Crystal record: Hg2AlIn7Sb8Te2 (Pm)

This crystal was modelled from CdIn4Sb4S (R3m; itself a constructed crystal) by replacing Cd by Hg, then replacing S by Te, then replacing 12.5% of the In by Al in an ordered pattern.

We optimised the atoms and lattice with plane-wave r2SCAN in VASP, keeping the symmetry. We then ran the hybrid HSE06 (VASP) on the result. For comparison we relaxed it with PBEsol (VASP).

Computing times, on virtual CPUs of a shared Intel Xeon server
Method | k-points | One run
r2SCAN (VASP) | 5×3×1 | 6.6 min on 4 CPUs
PBEsol (VASP) | 5×3×1 | 5.2 min on 2 CPUs
sX-LDA (VASP) | 3×2×1 | 5.7 min on 16 CPUs
HSE06 (VASP) | 3×2×1 | 4.2 min on 16 CPUs
One run is the wall time to compute the 20-atom cell from scratch, at fixed geometry with those k-points, plus any analysis of its bands, orbitals and charges, which differs between methods.

Spin-orbit coupling is left out of the properties listed below, though the crystal holds Hg, Sb and Te.

The crystal is monoclinic (Pm). Its primitive cell in POSCAR format:
Hg2AlIn7Sb8Te2
1.0
-2.3129 -4.0061 0
-6.9089 3.9888 -0.0073
2.2879 -1.3209 -18.8002
Te Hg Al In Sb
2 2 1 7 8
Direct
0.5 0.8493 0.0414
0 0.347 0.0445
0 0.9958 0.9806
0.5 0.4941 0.985
0 0.1965 0.5904
0.5 0.697 0.5907
0.5 0.8972 0.191
0 0.3971 0.1946
0.5 0.0979 0.7859
0 0.593 0.7884
0 0.8003 0.3921
0.5 0.2953 0.3945
0 0.1491 0.4474
0.5 0.6473 0.4403
0.5 0.0566 0.6343
0 0.5334 0.6372
0 0.7488 0.2412
0.5 0.2455 0.2436
0 0.9453 0.8346
0.5 0.4458 0.8392

Method | Band gap (eV) | Formation energy (eV/atom) | Volume per atom (Å³)
r2SCAN | 0.12 | −0.231 | 34.69
HSE06 | 0.38 | n/a | n/a
PBEsol | 0.00 | −0.087 | 34.17

The r2SCAN gap is so narrow that the bands may be crossed or inverted.

At 0 K, the machine-learned potential PET-OMAD-S finds no imaginary vibration in a supercell of 80 atoms. Its r2SCAN energy of mixing from HgIn4Sb4Te and HgAl4Sb4Te in the R3m structure is +5 meV/atom.